Relaxed structures from a DFT study of randomly placed Al atoms on Mo sites in Mo (Im-3m); 3.0 per 100 lattice sites

They can include metastable forms, forms that only their symmetry keeps from distorting, and reference structures, such as a clean host or a free molecule. Many lattices were held, and may come from another functional. Learned potentials proposed many of the starting structures, and made any amorphous part.

A periodic cell (6 Al and 194 Mo atoms), relaxed in PBEsol with the lattice free:
200
Lattice="-3.1189 -6.2389 -12.4794 3.1236 -12.4743 6.2368 -14.0496 -1.5558 4.6814" pbc="T T T"
Mo -4.691 -7.806 -10.916
Mo -6.251 -9.358 -9.363
Mo -3.119 -9.36 -9.358
Mo -6.243 -6.238 -9.354
Mo -3.11 -6.239 -9.365
Mo -1.565 -14.034 -7.799
Mo -7.798 -10.909 -7.762
Mo -4.679 -10.92 -7.806
Mo -1.553 -10.914 -7.82
Mo -14.061 -7.785 -7.781
Mo -10.905 -7.781 -7.816
Mo -7.799 -7.793 -7.802
Mo -4.686 -7.802 -7.803
Mo -1.562 -7.794 -7.794
Mo -4.685 -4.679 -7.796
Mo -9.381 -12.492 -6.26
Mo -6.226 -12.497 -6.251
Mo -12.492 -9.339 -6.284
Mo -9.389 -9.335 -6.251
Mo -6.231 -9.342 -6.261
Mo -6.247 -15.597 -6.233
Mo -3.126 -15.596 -6.242
Mo -12.487 -12.472 -6.228
Mo -3.111 -12.476 -6.234
Mo -15.61 -9.352 -6.228
Mo -3.121 -9.363 -6.237
Mo -12.489 -6.197 -6.232
Mo -9.367 -6.242 -6.239
Mo -6.256 -6.237 -6.235
Mo -3.125 -6.245 -6.239
Mo -7.8 -17.18 -4.697
Mo -1.55 -17.16 -4.684
Mo -4.677 -17.15 -4.681
Mo -14.045 -14.028 -4.675
Mo -10.926 -14.038 -4.689
Mo -7.802 -14.013 -4.677
Mo -4.677 -14.038 -4.685
Mo -1.548 -14.032 -4.675
Mo -14.032 -10.912 -4.676
Mo -10.884 -10.916 -4.675
Al -7.807 -10.917 -4.682
Mo -4.723 -10.911 -4.668
Mo -1.572 -10.912 -4.684
Mo -14.038 -7.801 -4.684
Mo -10.928 -7.795 -4.688
Mo -7.801 -7.834 -4.676
Mo -4.672 -7.789 -4.683
Mo -1.559 -7.796 -4.672
Mo -7.798 -4.674 -4.684
Mo -4.681 -4.675 -4.671
Mo -1.557 -4.675 -4.69
Mo -9.386 -18.73 -3.111
Mo -6.226 -18.689 -3.111
Mo -12.49 -15.595 -3.129
Mo -9.365 -15.604 -3.082
Mo -6.247 -15.59 -3.124
Mo -3.128 -15.586 -3.118
Mo 0.001 -15.59 -3.124
Mo -12.487 -12.476 -3.119
Mo -9.38 -12.489 -3.109
Mo -6.225 -12.491 -3.103
Mo -3.122 -12.472 -3.12
Mo -0.004 -12.474 -3.123
Mo -12.489 -9.364 -3.141
Mo -3.113 -9.359 -3.122
Mo -9.381 -9.333 -3.1
Mo -6.223 -9.346 -3.107
Mo -15.609 -6.233 -3.129
Mo -12.488 -6.244 -3.098
Mo -9.37 -6.229 -3.126
Mo -6.253 -6.233 -3.112
Mo -3.128 -6.243 -3.118
Mo -6.248 -3.123 -3.121
Mo -3.128 -3.118 -3.115
Mo -14.043 -17.152 -1.563
Mo -10.937 -17.163 -1.581
Mo -7.784 -17.163 -1.579
Mo -4.68 -17.153 -1.563
Mo -14.04 -14.031 -1.557
Mo -10.933 -14.016 -1.581
Mo -7.783 -14.021 -1.572
Mo -4.678 -14.044 -1.566
Mo -1.564 -14.034 -1.561
Mo -14.042 -10.917 -1.559
Mo -10.923 -10.906 -1.553
Mo -7.804 -10.915 -1.607
Mo -1.549 -10.92 -1.568
Mo -14.042 -7.796 -1.572
Mo -10.917 -7.786 -1.563
Mo -4.681 -7.792 -1.569
Mo -1.569 -7.807 -1.558
Mo -14.035 -4.676 -1.557
Mo -10.92 -4.668 -1.565
Mo -7.805 -4.681 -1.568
Mo -4.677 -4.674 -1.554
Mo -1.523 -4.681 -1.558
Mo -1.555 -1.554 -1.558
Mo -4.677 -10.92 -1.514
Mo -7.803 -7.793 -1.546
Mo -12.484 -18.721 -0.003
Mo -12.446 -15.598 0.004
Al -9.361 -15.591 -0.003
Mo -6.284 -15.599 -0.004
Mo -3.129 -15.596 0.005
Mo 0.01 -15.592 0
Mo -12.491 -12.466 0
Mo -9.368 -12.511 0.006
Mo -6.26 -12.485 -0.013
Mo -3.107 -12.489 -0.019
Mo 0.009 -12.471 -0.007
Mo -12.485 -9.353 -0.007
Mo -9.369 -9.371 0.001
Mo 0.004 -9.355 -0.003
Mo -6.269 -9.333 -0.013
Mo -3.107 -9.334 -0.018
Mo -0.016 -6.253 0.019
Mo -12.484 -6.23 0.048
Mo -9.363 -6.25 -0.01
Mo -6.246 -6.234 0.003
Mo -3.129 -6.227 0.006
Mo -9.388 -3.137 0.014
Mo -6.229 -3.126 -0.023
Mo -3.124 -3.117 0.005
Mo -0.021 -3.1 0.015
Mo -7.764 -10.907 1.548
Mo -14.062 -7.809 1.544
Mo -10.901 -7.813 1.541
Mo -14.066 -4.655 1.543
Mo -10.928 -4.675 1.528
Mo -7.781 -4.659 1.543
Al -7.795 -1.541 1.549
Mo -10.936 -17.173 1.57
Mo -7.78 -17.169 1.576
Mo -10.941 -14.014 1.572
Mo -7.785 -14.018 1.576
Mo -4.676 -13.99 1.566
Mo -1.549 -14.039 1.557
Mo 1.564 -14.033 1.563
Mo -14.04 -10.918 1.562
Mo -10.906 -10.911 1.558
Al -4.685 -10.913 1.559
Mo -1.601 -10.912 1.562
Mo 1.556 -10.921 1.554
Mo -7.802 -7.78 1.568
Mo -4.679 -7.834 1.554
Mo -1.556 -7.786 1.559
Mo -4.674 -4.696 1.578
Mo -1.564 -4.677 1.562
Mo -4.72 -1.564 1.554
Mo -12.493 -15.585 3.134
Mo -9.36 -15.589 3.079
Mo -6.238 -15.591 3.13
Mo -12.483 -12.455 3.118
Mo -9.364 -12.465 3.128
Mo -6.259 -12.489 3.131
Mo -3.111 -12.496 3.132
Mo 0.005 -12.481 3.116
Mo 0.012 -9.358 3.114
Mo -12.493 -9.315 3.117
Mo -9.37 -9.342 3.112
Mo -6.266 -9.339 3.141
Mo -3.105 -9.339 3.141
Al -12.487 -6.235 3.12
Mo -9.405 -6.191 3.12
Mo -6.26 -6.238 3.114
Mo -3.132 -6.231 3.117
Mo -0.006 -6.239 3.127
Mo -12.446 -3.156 3.123
Al -9.373 -3.125 3.131
Mo -6.262 -3.134 3.131
Mo -4.677 -10.903 4.635
Mo -10.914 -14.034 4.682
Mo -7.798 -14.033 4.671
Mo -4.676 -14.03 4.718
Mo -1.553 -14.031 4.668
Mo -10.922 -10.918 4.673
Mo -7.802 -10.91 4.682
Mo -1.555 -10.909 4.687
Mo 1.563 -10.917 4.677
Mo -10.898 -7.814 4.697
Mo -7.795 -7.801 4.68
Mo -4.683 -7.785 4.679
Mo -1.563 -7.798 4.675
Mo -10.928 -4.676 4.719
Mo -7.794 -4.702 4.697
Mo -9.375 -15.588 6.221
Mo -9.369 -12.469 6.245
Mo -6.253 -12.453 6.217
Mo -3.104 -12.451 6.223
Mo 0.006 -12.476 6.236
Mo -12.487 -9.354 6.242
Mo -9.36 -9.354 6.235
Mo -12.493 -6.233 6.197
Mo -6.244 -9.351 6.258
Mo -10.916 -14.031 7.795
Mo -7.787 -14.005 7.779
Mo -10.91 -10.912 7.798
Mo -7.793 -10.905 7.799
Mo -9.374 -12.483 9.361
Mo -10.923 -14.028 10.915

A periodic cell (6 Al and 194 Mo atoms), relaxed in PBEsol with the lattice free:
200
Lattice="0.0068 -6.2406 -12.485 -12.4814 -6.2355 3.1254 -6.2397 12.4759 -6.2366" pbc="T T T"
Mo -6.234 6.234 -18.682
Mo -7.808 4.656 -17.182
Mo -12.471 0.002 -15.596
Mo -9.355 -0.004 -15.594
Mo -12.477 3.115 -15.601
Mo -9.355 3.108 -15.6
Mo -6.231 3.153 -15.604
Al -6.233 6.233 -15.599
Mo -17.142 1.579 -14.058
Mo -17.136 -1.58 -14.05
Mo -14.025 -1.558 -14.033
Mo -10.897 -1.562 -14.034
Mo -7.756 -1.562 -14.04
Al -4.676 -1.56 -14.043
Mo -4.669 1.519 -14.042
Mo -14.036 1.564 -14.035
Mo -10.911 1.552 -14.038
Mo -7.795 1.555 -14.022
Mo -4.658 4.647 -14.017
Mo -10.922 4.676 -14.035
Mo -7.813 4.655 -14.024
Mo -15.574 -6.216 -12.486
Mo -12.466 -6.235 -12.477
Mo -15.592 -3.121 -12.472
Mo -12.484 -3.126 -12.48
Mo -9.359 -3.116 -12.459
Mo -6.246 -3.139 -12.464
Mo -3.093 -3.14 -12.47
Mo -15.634 -0.003 -12.48
Mo -12.486 -0.007 -12.477
Mo -9.356 0.009 -12.484
Mo -6.254 0.012 -12.474
Mo -3.102 0.018 -12.46
Mo -15.591 3.122 -12.478
Mo -12.47 3.118 -12.476
Mo -9.348 3.117 -12.475
Mo -6.237 3.108 -12.481
Mo -9.36 6.237 -12.474
Mo -6.23 6.231 -12.513
Mo -4.668 -1.559 -10.96
Mo -14.076 -7.794 -10.915
Mo -10.93 -7.801 -10.922
Mo -7.794 -7.798 -10.924
Mo -4.675 -7.794 -10.92
Mo -14.033 -4.672 -10.932
Mo -10.929 -4.695 -10.938
Mo -7.778 -4.694 -10.94
Mo -4.674 -4.678 -10.915
Mo -1.572 -4.663 -10.938
Mo -14.037 -1.563 -10.92
Mo -10.937 -1.542 -10.938
Mo -7.781 -1.548 -10.937
Mo -17.138 1.577 -10.901
Mo -14.031 1.553 -10.899
Mo -10.915 1.56 -10.922
Mo -7.796 1.558 -10.882
Mo -4.677 1.566 -10.92
Mo -14.032 4.677 -10.915
Mo -10.908 4.671 -10.916
Mo -7.789 4.673 -10.925
Mo -4.68 4.674 -10.909
Mo -7.794 7.79 -10.909
Mo -12.468 -9.35 -9.363
Mo -9.353 -9.347 -9.358
Mo -12.479 -6.24 -9.362
Mo -9.356 -6.201 -9.357
Mo -6.217 -6.24 -9.367
Mo -3.074 -6.238 -9.365
Mo -15.587 -3.113 -9.356
Mo -12.443 -3.109 -9.355
Al -9.354 -3.112 -9.36
Mo -6.277 -3.122 -9.358
Mo -3.137 -3.113 -9.36
Mo -9.36 -0.06 -9.373
Mo -15.583 0.002 -9.358
Mo -12.477 0.011 -9.36
Mo -6.21 -0.019 -9.378
Mo -3.108 -0.002 -9.356
Mo -15.6 3.116 -9.36
Mo -12.495 3.118 -9.358
Mo -6.218 3.129 -9.381
Mo -3.114 3.112 -9.364
Mo -12.471 6.233 -9.355
Mo -9.352 6.244 -9.358
Mo -6.242 6.237 -9.367
Mo -6.238 9.35 -9.355
Mo -18.714 3.121 -9.348
Mo -9.387 3.127 -9.346
Mo -14.03 -7.794 -7.79
Mo -10.916 -7.793 -7.8
Mo -7.802 -7.795 -7.803
Mo -14.04 -4.681 -7.793
Mo -10.935 -4.691 -7.779
Mo -7.779 -4.681 -7.787
Mo -4.676 -4.68 -7.805
Mo -1.574 -4.663 -7.787
Mo -14.045 -1.567 -7.804
Mo -4.674 -1.569 -7.816
Mo -1.559 -1.556 -7.802
Mo -10.936 -1.55 -7.778
Mo -7.787 -1.504 -7.784
Mo -10.895 1.543 -7.817
Al -7.792 1.542 -7.815
Mo -17.16 1.557 -7.796
Mo -14.029 1.557 -7.755
Mo -4.72 1.556 -7.799
Mo -17.158 4.679 -7.795
Mo -14.041 4.683 -7.796
Mo -10.933 4.693 -7.808
Mo -7.777 4.667 -7.814
Mo -4.673 4.674 -7.779
Mo -10.916 7.791 -7.797
Mo -7.783 7.791 -7.789
Mo -9.354 -3.112 -6.283
Mo -15.62 -0.019 -6.254
Mo -12.473 -0.017 -6.256
Mo -15.606 3.138 -6.255
Mo -12.422 3.129 -6.25
Mo -12.478 -9.392 -6.24
Mo -12.48 -6.246 -6.246
Mo -9.361 -6.241 -6.234
Mo -6.239 -6.233 -6.241
Mo -12.477 -3.118 -6.226
Mo -6.228 -3.119 -6.24
Mo -3.115 -3.116 -6.244
Mo -9.379 0.017 -6.219
Mo -6.221 -0.014 -6.224
Mo -3.119 0.001 -6.239
Al -9.377 3.127 -6.219
Mo -6.252 3.141 -6.225
Mo -3.129 3.116 -6.244
Mo -15.598 6.24 -6.231
Mo -12.484 6.242 -6.236
Mo -9.358 6.199 -6.234
Mo -6.241 6.242 -6.242
Mo -9.356 9.344 -6.239
Mo -6.243 9.346 -6.241
Mo -10.916 -7.789 -4.678
Mo -14.054 -4.663 -4.673
Mo -10.922 -4.669 -4.674
Mo -7.802 -4.672 -4.678
Mo -4.675 -4.68 -4.684
Mo -10.913 -1.563 -4.677
Mo -7.803 -1.563 -4.677
Mo -4.685 -1.553 -4.684
Mo -1.56 -1.56 -4.68
Mo -14.032 -1.517 -4.678
Mo -7.793 1.539 -4.691
Mo -17.123 1.558 -4.671
Al -14.036 1.564 -4.677
Mo -10.973 1.553 -4.663
Mo -4.673 1.568 -4.68
Mo -1.561 1.559 -4.682
Mo -14.044 4.641 -4.671
Mo -17.163 4.684 -4.676
Mo -10.935 4.701 -4.651
Mo -7.792 4.693 -4.661
Mo -14.042 7.784 -4.671
Mo -10.915 7.804 -4.674
Mo -7.796 7.794 -4.673
Mo -4.684 7.793 -4.678
Mo -4.682 4.679 -4.64
Mo -12.479 -6.236 -3.127
Mo -9.35 -6.243 -3.115
Mo -12.488 -3.117 -3.112
Mo -9.363 -3.114 -3.134
Mo -6.239 -3.119 -3.121
Mo -3.114 -3.12 -3.119
Mo -15.623 -0.017 -3.1
Mo -12.459 -0.015 -3.098
Mo -9.351 0.004 -3.111
Mo -6.246 -0.001 -3.115
Mo -3.125 0 -3.12
Mo -15.619 3.135 -3.093
Mo -12.467 3.14 -3.095
Mo -9.36 3.122 -3.144
Mo -6.262 3.1 -3.126
Mo -3.103 3.104 -3.14
Mo -15.593 6.243 -3.12
Mo -6.255 6.266 -3.133
Mo -10.924 -4.676 -1.555
Mo -7.799 -4.675 -1.554
Mo -14.047 -1.563 -1.556
Mo -10.922 -1.552 -1.563
Mo -7.8 -1.55 -1.562
Mo -4.672 -1.551 -1.557
Mo -1.554 -1.561 -1.562
Mo -14.039 1.565 -1.59
Mo -10.916 1.565 -1.555
Mo -7.807 1.562 -1.569
Mo -4.685 1.602 -1.556
Mo -1.556 1.556 -1.562
Mo -12.481 -6.234 0.017
Mo -12.479 -3.111 0.008
Mo -9.358 -3.118 0.01
Mo -6.234 -3.115 0.004
Mo -9.359 0.003 0
Mo -6.243 0 -0.001
Mo -3.131 -0.005 -0.003
Mo -10.921 -4.675 1.562

A periodic cell (6 Al and 194 Mo atoms), relaxed in PBEsol with the lattice free:
200
Lattice="0.0002 12.4769 6.2416 0.0024 6.2367 -12.4796 -15.6064 -0.0014 0.0023" pbc="T T T"
Mo -12.484 6.238 -12.47
Mo -9.354 6.233 -12.474
Mo -14.049 7.795 -10.93
Mo -10.922 7.789 -10.922
Mo -7.797 7.789 -10.927
Mo -4.676 7.804 -10.918
Mo -1.561 7.815 -10.918
Mo -15.602 6.242 -9.358
Mo -12.479 6.236 -9.351
Mo -9.36 6.237 -9.36
Mo -6.245 6.223 -9.358
Mo -3.124 6.19 -9.358
Mo -3.118 9.338 -9.371
Mo -12.484 9.355 -9.354
Mo -9.359 9.356 -9.352
Mo -6.236 9.352 -9.354
Mo 0 9.355 -9.358
Mo -15.586 12.462 -9.34
Mo -6.245 12.478 -9.346
Mo -3.137 12.459 -9.339
Mo -14.047 4.667 -7.79
Mo -10.942 4.691 -7.82
Mo -7.789 4.693 -7.809
Mo -4.694 4.692 -7.783
Mo -1.542 4.69 -7.785
Mo -14.042 7.793 -7.803
Mo -10.923 7.792 -7.803
Mo -7.803 7.798 -7.8
Mo -4.68 7.801 -7.798
Mo -1.56 7.795 -7.8
Mo -14.043 10.919 -7.805
Mo -10.922 10.914 -7.792
Mo -7.8 10.921 -7.807
Mo -4.678 10.917 -7.803
Mo -1.563 10.913 -7.791
Mo -14.039 14.037 -7.788
Mo -10.92 14.029 -7.788
Mo -7.799 14.037 -7.798
Mo -4.684 14.034 -7.802
Mo -1.556 14.037 -7.841
Mo -6.239 15.601 -6.252
Al -9.372 3.114 -6.232
Mo -3.136 3.118 -6.24
Mo -12.492 6.234 -6.233
Mo -9.354 6.195 -6.237
Mo -6.234 6.23 -6.239
Mo -3.122 6.243 -6.239
Mo -0.004 6.232 -6.244
Mo -9.36 9.342 -6.233
Mo -6.238 9.342 -6.235
Mo -12.477 9.355 -6.232
Mo -3.12 9.359 -6.242
Mo -0.004 9.353 -6.237
Mo -12.485 12.479 -6.24
Mo -9.362 12.474 -6.241
Mo -6.238 12.475 -6.196
Mo -3.117 12.475 -6.238
Mo -0.005 12.475 -6.23
Mo -12.481 15.592 -6.235
Mo -9.358 15.593 -6.221
Mo -3.12 15.594 -6.199
Mo 0.003 15.597 -6.244
Mo -14.047 4.675 -4.675
Mo -10.944 4.684 -4.659
Mo -7.784 4.693 -4.663
Mo -4.696 4.692 -4.692
Mo -1.541 4.699 -4.69
Mo -14.044 7.792 -4.67
Mo -10.919 7.802 -4.682
Mo -7.801 7.795 -4.672
Mo -4.68 7.792 -4.678
Mo -1.563 7.804 -4.664
Mo -14.048 10.915 -4.679
Mo -10.923 10.919 -4.657
Mo -7.82 10.898 -4.698
Mo -4.657 10.893 -4.7
Mo -1.559 10.915 -4.678
Mo -14.036 14.03 -4.671
Mo -10.924 14.033 -4.674
Mo -7.82 14.049 -4.696
Mo -4.678 14.036 -4.719
Mo -1.541 14.016 -4.709
Mo -14.038 17.145 -4.673
Mo -10.918 17.145 -4.69
Mo -7.807 17.15 -4.675
Mo -4.701 17.173 -4.694
Mo -1.541 17.175 -4.699
Mo -9.347 3.117 -3.16
Mo -12.5 3.117 -3.117
Mo -6.198 3.111 -3.122
Al -3.119 3.119 -3.125
Mo -0.042 3.115 -3.117
Mo -12.486 6.234 -3.113
Mo -9.362 6.241 -3.109
Mo -6.242 6.249 -3.123
Mo -3.124 6.19 -3.123
Mo 0.002 6.236 -3.131
Mo -3.115 9.349 -3.121
Mo -12.484 9.355 -3.116
Mo -9.365 9.353 -3.119
Mo -6.245 9.394 -3.109
Mo 0.001 9.354 -3.12
Mo -12.464 12.477 -3.123
Mo -9.312 12.472 -3.123
Al -6.241 12.471 -3.121
Mo -3.161 12.52 -3.112
Mo -0.005 12.47 -3.106
Mo -6.191 15.55 -3.121
Mo -12.498 15.594 -3.121
Mo -9.348 15.594 -3.072
Al -3.117 15.595 -3.114
Mo -0.047 15.594 -3.118
Mo -14.04 1.562 -1.569
Mo -10.924 1.567 -1.559
Mo -7.81 1.564 -1.562
Mo -14.04 4.68 -1.559
Mo -10.925 4.68 -1.554
Mo -7.807 4.677 -1.557
Mo -14.042 7.798 -1.553
Mo -10.922 7.795 -1.561
Mo -7.8 7.791 -1.557
Mo -4.682 7.802 -1.562
Mo -14.05 10.921 -1.561
Mo -1.557 10.922 -1.564
Mo -14.048 14.032 -1.554
Mo -10.946 14.024 -1.575
Mo -7.8 14.042 -1.559
Mo -4.7 1.542 -1.546
Mo -1.541 1.542 -1.542
Mo -4.701 4.697 -1.544
Mo -1.545 4.696 -1.543
Mo -1.561 7.807 -1.517
Mo -10.928 10.912 -1.512
Mo -7.816 10.891 -1.546
Mo -4.659 10.901 -1.541
Mo -4.676 14.033 -1.526
Mo -1.539 14.017 -1.544
Mo -6.244 0.003 -0.003
Mo -12.487 3.12 0.003
Mo -9.361 3.117 -0.012
Mo -6.241 3.121 0.009
Mo -3.12 3.116 -0.036
Mo 0.001 3.113 0.011
Mo -15.589 6.225 -0.011
Mo -12.482 6.233 0.001
Mo -9.36 6.237 0.004
Mo -6.244 6.244 0
Mo -3.139 6.227 -0.014
Mo -12.497 9.339 -0.011
Mo -9.344 9.348 -0.015
Mo -15.594 9.377 -0.013
Mo -6.239 9.36 0.008
Mo -3.139 9.374 -0.013
Mo -12.512 12.485 -0.015
Mo -9.344 12.53 -0.01
Mo -6.232 12.472 -0.04
Mo -3.121 12.473 0.006
Mo -0.008 12.479 0.007
Mo -15.59 15.591 0.004
Mo -12.444 15.592 -0.001
Mo -6.289 15.589 0.001
Mo -4.696 14.02 1.548
Mo -1.546 14.008 1.546
Mo -14.045 4.675 1.556
Mo -10.925 4.69 1.563
Mo -7.8 4.678 1.555
Mo -4.683 4.677 1.562
Mo -1.562 4.719 1.566
Mo -14.092 7.797 1.571
Mo -10.94 7.842 1.566
Mo -7.788 7.797 1.563
Mo -4.641 7.8 1.558
Al -1.565 7.801 1.563
Mo -13.999 10.926 1.564
Al -10.919 10.924 1.556
Mo -7.845 10.921 1.567
Mo -4.7 10.923 1.562
Mo -1.551 10.878 1.556
Mo -14.048 14.044 1.557
Mo -10.938 13.981 1.579
Mo -7.786 14.03 1.58
Mo -12.478 6.236 3.119
Mo -9.362 6.237 3.122
Mo -12.499 9.337 3.135
Mo -9.344 9.339 3.136
Mo -15.593 9.373 3.137
Mo -6.241 9.36 3.119
Mo -3.138 9.391 3.15
Mo -12.504 12.485 3.14
Mo -9.345 12.488 3.142
Mo -6.24 12.468 3.104
Mo -3.126 12.524 3.117
Mo -0.002 12.475 3.121
Mo -10.927 10.919 4.637
Mo -14.055 10.915 4.69
Mo -7.793 10.919 4.69
Mo -4.677 10.908 4.68
Mo -1.561 10.92 4.678
Mo -3.121 12.472 6.239
Mo -0.002 12.475 6.239
